Relaxed surfaces of Ba2IrSi3 (P6/mmm)

Miller indices refer to the conventional cell with roughly a = 8.3 Å, c = 4.8 Å. A slab's termination, or an adsorbate's site, needn't be the most stable one. Unless it was free, the lattice is the bulk crystal's, which may come from another functional.

A (20-21) slab with Ba20Si6 beyond the crystal's formula (Ba40Ir10Si36), relaxed in r2SCAN:
86
Lattice="13.1493 0 0 5.2917 15.8217 0 0 0 30.521" pbc="T T F"
Ba 3.78 7.473 7.925
Ba 6.498 15.478 7.939
Ba 2.268 3.634 8.139
Ba 5.425 11.384 8.154
Si 5.074 9.083 10.246
Si 6.542 13.419 10.265
Si 3.523 5.403 10.436
Si 2.223 1.47 10.451
Ba 12.236 2.426 10.884
Ba 6.929 6.433 10.887
Ba 13.592 6.529 10.884
Ba 15.212 10.431 10.892
Ba 16.477 14.151 10.892
Ba 9.6 14.431 10.945
Ba 5.369 2.601 11.004
Ba 8.26 10.438 10.986
Ir 2.119 3.689 11.284
Si 3.578 7.591 11.386
Si 6.241 15.514 11.403
Ir 12.48 0.194 13.137
Ir 15.146 8.158 13.135
Si 13.822 4.174 13.195
Si 7.195 4.206 13.395
Si 8.527 8.111 13.373
Si 9.865 12.122 13.442
Si 5.861 0.224 13.47
Si 16.32 12.133 13.465
Ba 5.272 9.285 13.712
Ba 6.558 13.144 13.733
Ba 2.6 1.34 13.821
Ba 9.173 1.325 13.845
Ba 3.924 5.281 13.804
Ba 11.838 9.239 13.844
Ba 13.195 13.18 13.827
Ba 10.592 5.251 13.882
Si 12.449 2.334 14.243
Ir 5.955 2.412 14.231
Si 13.836 6.467 14.242
Ir 8.593 10.314 14.167
Si 15.087 10.238 14.283
Si 16.471 14.39 14.284
Si 7.129 6.416 14.395
Si 9.766 14.321 14.45
Si 4.658 2.836 16.126
Si 7.312 10.753 16.071
Si 13.756 10.683 16.238
Si 15.14 14.835 16.238
Si 11.1 2.785 16.279
Ir 5.832 6.839 16.29
Si 12.487 6.918 16.279
Ir 8.485 14.759 16.354
Ba 14.344 4.001 16.639
Ba 13.098 0.013 16.677
Ba 7.862 3.971 16.717
Ba 9.186 7.912 16.7
Ba 15.762 7.926 16.676
Ba 17.032 11.893 16.694
Ba 10.52 11.929 16.788
Ba 11.806 15.789 16.809
Si 3.259 1.14 17.148
Si 4.592 5.046 17.126
Si 5.925 9.027 17.051
Si 13.908 12.94 17.056
Si 7.213 12.951 17.079
Si 11.114 5.077 17.326
Ir 9.79 1.093 17.386
Ir 12.456 9.058 17.384
Si 8.208 1.661 19.135
Si 10.837 9.56 19.118
Ir 9.667 5.562 19.237
Ba 6.417 6.651 19.517
Ba 8.818 14.636 19.535
Ba 11.343 2.722 19.637
Ba 4.857 2.818 19.634
Ba 12.699 6.826 19.637
Ba 7.478 10.643 19.576
Ba 13.75 10.922 19.629
Ba 15.016 14.643 19.63
Si 8.263 3.848 20.085
Si 9.563 7.781 20.07
Si 6.712 0.168 20.275
Si 10.536 11.654 20.256
Ba 9.518 5.618 22.383
Ba 11.653 13.69 22.367
Ba 8.007 1.779 22.596
Ba 10.58 9.596 22.582
